Relaxed structures: BiMn on amorphous SiO2

The learned potential PET-MAD made the oxide and the electrode by melting and quenching. DFT then relaxed the atoms toward forces of 0.1 eV/Å.

A periodic stack of oxide and electrode (Bi26Mn25O68Si34), relaxed in r2SCAN:
153
Lattice="10.5 0 0 0 10.5 0 0 0 26.8009" pbc="T T T"
O 6.596 9.355 0.02
O 4.95 7.25 0.291
Si 3.261 10.392 0.418
Si 4.845 5.685 0.687
O 6.375 5.165 0.791
O 9.04 5.888 0.761
Si 10.453 6.701 0.896
Si 5.582 8.566 0.994
O 1.263 5.773 1.139
O 7.133 1.176 1.238
O 4.357 9.579 1.286
O 2.632 1.019 1.374
Si 7.819 5.129 1.535
O 8.233 3.582 1.654
O 2.083 3.498 2.023
O 3.873 5.529 1.983
Si 2.308 5.088 2.17
O 10.281 7.67 2.178
Si 7.899 2.139 2.283
O 6.437 8.114 2.293
Si 2.415 2.028 2.598
O 9.292 1.441 2.664
O 7.547 5.804 2.992
O 1.251 1.431 3.532
Si 7.089 7.27 3.517
O 3.705 2.19 3.571
O 6.974 2.348 3.587
O 1.972 5.573 3.668
Si 10.011 8.198 3.676
O 10.303 9.764 3.7
Si 10.28 0.849 3.784
O 8.449 7.958 4.084
O 4.662 9.497 4.224
O 5.918 7.154 4.653
O 0.58 7.54 4.705
O 10.399 3.798 4.76
Si 1.838 6.555 4.936
Si 4.675 8.096 5.113
Si 6.66 2.301 5.166
Si 3.782 2.412 5.178
O 3.258 7.317 5.179
O 9.768 1.275 5.266
O 5.254 3.084 5.457
O 6.392 0.731 5.574
Si 5.003 10.38 5.59
O 2.498 3.239 5.694
Si 9.549 2.793 5.789
O 3.816 0.943 5.896
Si 1.083 4.004 5.927
O 7.939 2.964 5.952
O 1.458 5.561 6.177
O 5.008 8.988 6.489
O 0.084 3.226 7.019
Bi 4.018 4.212 8.832
Bi 2.628 1.236 9.069
Bi 3.101 8.018 9.151
Bi 6.778 3.079 9.729
Bi 5.955 10.237 9.951
Bi 6.117 6.897 10.172
Bi 1.067 5.719 10.377
Bi 0.354 2.32 10.687
Mn 4.525 2.102 10.798
Mn 3.713 5.929 10.925
Mn 3.497 9.999 11.052
Mn 2.775 3.534 11.178
Bi 0.863 9.338 11.18
Mn 5.218 4.39 11.526
Mn 3.182 7.695 11.982
Mn 2.492 1.098 12.158
Bi 7.799 5.096 12.221
Mn 5.282 8.845 12.239
Mn 4.923 0.789 12.471
Bi 7.572 0.97 12.769
Mn 4.159 2.938 12.897
Mn 5.141 6.641 12.884
Mn 3.421 5.214 13.117
Bi 0.851 6.675 13.298
Bi 7.67 8.235 13.271
Mn 3.549 9.439 13.435
Bi 1.483 3.277 13.752
Mn 5.723 4.304 13.858
Bi 1.014 0.028 14.18
Mn 3.634 1.102 14.38
Mn 3.207 7.269 14.47
Mn 5.628 10.226 14.548
Mn 5.836 2.085 14.657
Mn 5.298 8.061 14.808
Bi 8.166 3.486 14.934
Mn 3.984 3.389 15.209
Mn 4.702 5.673 15.179
Mn 3.649 9.557 15.724
Bi 7.178 6.531 16.012
Bi 7.807 0.282 16.112
Mn 5.001 1.111 16.422
Bi 1.484 8.141 16.534
Bi 2.403 5.174 16.596
Bi 2.39 1.656 16.809
Mn 5.629 9.209 16.825
Mn 4.142 7.507 16.895
Bi 5.659 3.789 17.328
Bi 3.578 9.823 18.533
Bi 6.405 0.585 18.799
Bi 6.416 7.513 18.791
Bi 3.935 5.879 19.185
O 10.254 9.64 19.548
O 0.624 4.201 20.18
O 0.123 6.967 20.31
O 1.357 1.495 20.492
Si 0.339 0.203 20.697
Si 10.163 8.461 20.74
Si 0.029 5.494 21.01
Si 1.266 3.024 21.142
O 9.488 0.843 21.329
O 8.986 5.165 21.292
O 8.706 8.34 21.464
O 2.607 3.76 21.742
O 0.694 9.393 21.675
O 6.441 5.012 21.945
O 8.084 2.79 22.154
Si 7.932 4.379 22.215
O 3.517 9.114 22.166
O 6.329 9.422 22.165
O 0.245 2.844 22.404
O 0.867 5.584 22.41
Si 9.405 1.936 22.504
O 3.279 6.473 22.532
Si 2.394 5.104 22.696
Si 7.649 8.605 22.669
Si 4.908 9.575 22.936
O 7.05 7.261 23.314
Si 3.269 7.91 23.3
Si 6.577 5.745 23.433
O 4.825 0.577 23.502
O 7.937 4.879 23.792
O 8.371 9.396 23.869
O 9.378 1.3 23.967
O 4.658 8.389 24.079
O 2.751 4.605 24.19
O 5.292 5.461 24.331
O 2.059 7.93 24.376
O 4.675 2.883 24.68
Si 9.332 10.373 24.715
Si 4.95 1.323 24.927
Si 4.197 4.397 24.884
O 0.299 9.75 24.863
O 6.445 1.148 25.507
Si 1.207 8.628 25.578
O 3.905 0.666 25.958
O 8.753 0.136 26.199
O 0.26 7.553 26.349
O 4.049 4.766 26.433
Si 7.224 0.335 26.666
O 2.155 9.348 26.673

A periodic stack of oxide and electrode (Bi26Mn25O68Si34), relaxed in r2SCAN:
153
Lattice="10.5 0 0 0 10.5 0 0 0 27.7144" pbc="T T T"
O 4.096 2.66 0.117
O 7.057 9.555 0.777
Si 8.436 8.704 0.882
O 2.006 1.437 1.107
Si 5.566 10.073 1.058
O 9.419 9.777 1.543
Si 4.66 2.502 1.62
O 5.433 1.085 1.721
O 8.658 7.345 1.771
O 5.04 8.918 2.036
O 5.291 3.934 2.168
O 10.329 1.491 2.284
O 3.008 5.55 2.439
O 0.807 7.171 2.353
Si 1.411 1.837 2.597
O 3.354 2.781 2.676
Si 9.372 0.32 2.754
Si 9.771 6.798 2.839
Si 3.909 4.333 3.018
O 9.711 5.19 3.044
O 7.91 0.908 3.237
Si 2.173 6.78 3.153
O 0.999 3.284 3.301
O 3.198 7.989 3.447
Si 4.721 8.527 3.542
O 1.972 0.732 3.677
Si 10.16 3.937 3.982
O 9.97 10.087 4.062
O 8.788 3.114 4.27
O 5.713 7.436 4.271
O 9.421 7.441 4.28
O 4.936 9.878 4.423
Si 7.825 1.842 4.591
O 4.113 4.602 4.573
O 1.656 6.351 4.601
O 6.276 2.251 4.984
Si 2.262 0.703 5.276
O 3.392 1.898 5.424
O 0.23 4.342 5.462
Si 9.86 10.489 5.621
O 8.576 0.995 5.788
Si 1.105 5.623 5.913
Si 6.066 7.281 5.876
Si 9.27 7.555 5.881
O 0.781 0.727 6.003
Si 4.935 2.125 5.971
O 3.003 9.924 6.012
Si 4.643 9.882 6.034
Si 4.092 4.871 6.178
O 7.676 7.17 6.176
O 5.192 6.035 6.448
O 9.562 9.082 6.388
O 10.458 6.623 6.567
O 5.415 8.59 6.623
O 2.539 5.21 6.656
O 5.218 0.721 6.757
O 4.74 3.507 6.813
Bi 7.315 4.719 9.512
Bi 3.61 8.598 9.511
Bi 0.056 4.276 9.68
Bi 3.777 5.519 10.008
Bi 0.253 7.271 10.02
Bi 6.897 7.725 10.04
Bi 5.253 0.053 11.307
Bi 1.839 10.23 11.53
Bi 8.859 9.414 11.663
Mn 2.416 7.449 11.758
Mn 1.306 5.35 11.906
Mn 6.116 5.763 11.887
Mn 4.843 7.77 11.923
Bi 3.35 2.984 11.979
Bi 6.937 2.99 11.977
Bi 10.091 3.209 12.558
Mn 3.662 5.614 12.637
Mn 10.256 7.071 12.722
Mn 7.316 7.381 12.959
Mn 7.958 5.277 13.416
Mn 5.525 4.585 13.49
Mn 5.773 9.159 13.506
Mn 0.828 8.669 13.621
Mn 3.165 8.872 13.616
Mn 3.644 0.31 13.714
Mn 2.014 6.614 13.838
Mn 2.055 4.317 13.93
Mn 10.466 5.341 14.074
Mn 4.85 7.159 14.175
Bi 0.964 0.821 14.332
Bi 6.089 1.139 14.663
Bi 8.733 9.574 14.713
Mn 8.749 6.86 14.816
Mn 3.83 5.302 15.113
Mn 6.506 5.639 15.056
Mn 0.265 7.522 15.363
Mn 6.696 7.983 15.367
Bi 3.372 2.536 15.513
Mn 4.588 9.175 15.475
Mn 2.884 7.397 15.669
Mn 2.257 9.434 15.799
Bi 8.777 4.252 16
Bi 1.415 5.071 16.48
Bi 5.649 3.98 16.984
Bi 4.991 6.97 17.33
Bi 6.762 10.191 17.322
Bi 0.239 0.406 17.414
Bi 8.453 7.046 17.438
Bi 1.234 7.965 17.908
Bi 3.764 10.063 18.103
Bi 2.423 2.235 18.467
O 8.329 9.907 20.282
O 0.732 9.228 20.946
O 6.276 8.401 21.114
Si 9.757 9.877 21.17
O 10.063 0.96 21.311
O 3.531 8.966 21.462
O 1.921 6.975 21.565
Si 7.457 9.416 21.608
O 4.487 6.51 21.777
Si 1.955 8.578 21.802
Si 4.872 8.095 21.901
O 0.221 3.301 22.233
O 2.511 4.627 22.425
Si 3.036 6.146 22.423
O 8.921 9.066 22.365
Si 10.23 1.821 22.641
O 6.704 10.366 22.722
Si 1.092 4.307 23.153
O 1.704 8.852 23.39
O 0.248 5.655 23.519
O 5.185 8.435 23.46
O 8.926 1.741 23.663
O 0.681 1.044 23.753
O 3.084 6.723 23.952
Si 6.036 9.681 24.059
O 1.41 3.584 24.555
Si 2.284 7.97 24.639
Si 9.915 1.064 24.822
O 9.15 7.316 24.821
O 5.011 0.128 24.889
Si 10.404 6.297 24.987
O 7.18 9.097 25.045
O 9.559 10.089 25.347
O 1.111 7.261 25.503
Si 8.678 8.717 25.523
O 3.132 8.92 25.626
Si 0.558 3.552 25.932
O 10.125 2.2 25.973
O 10.261 4.989 25.992
Si 3.9 10.284 26.041
O 2.822 0.984 26.293
O 1.661 3.343 27.087
O 8.78 8.328 27.082
O 4.695 10.051 27.425
Si 2.609 2.088 27.475
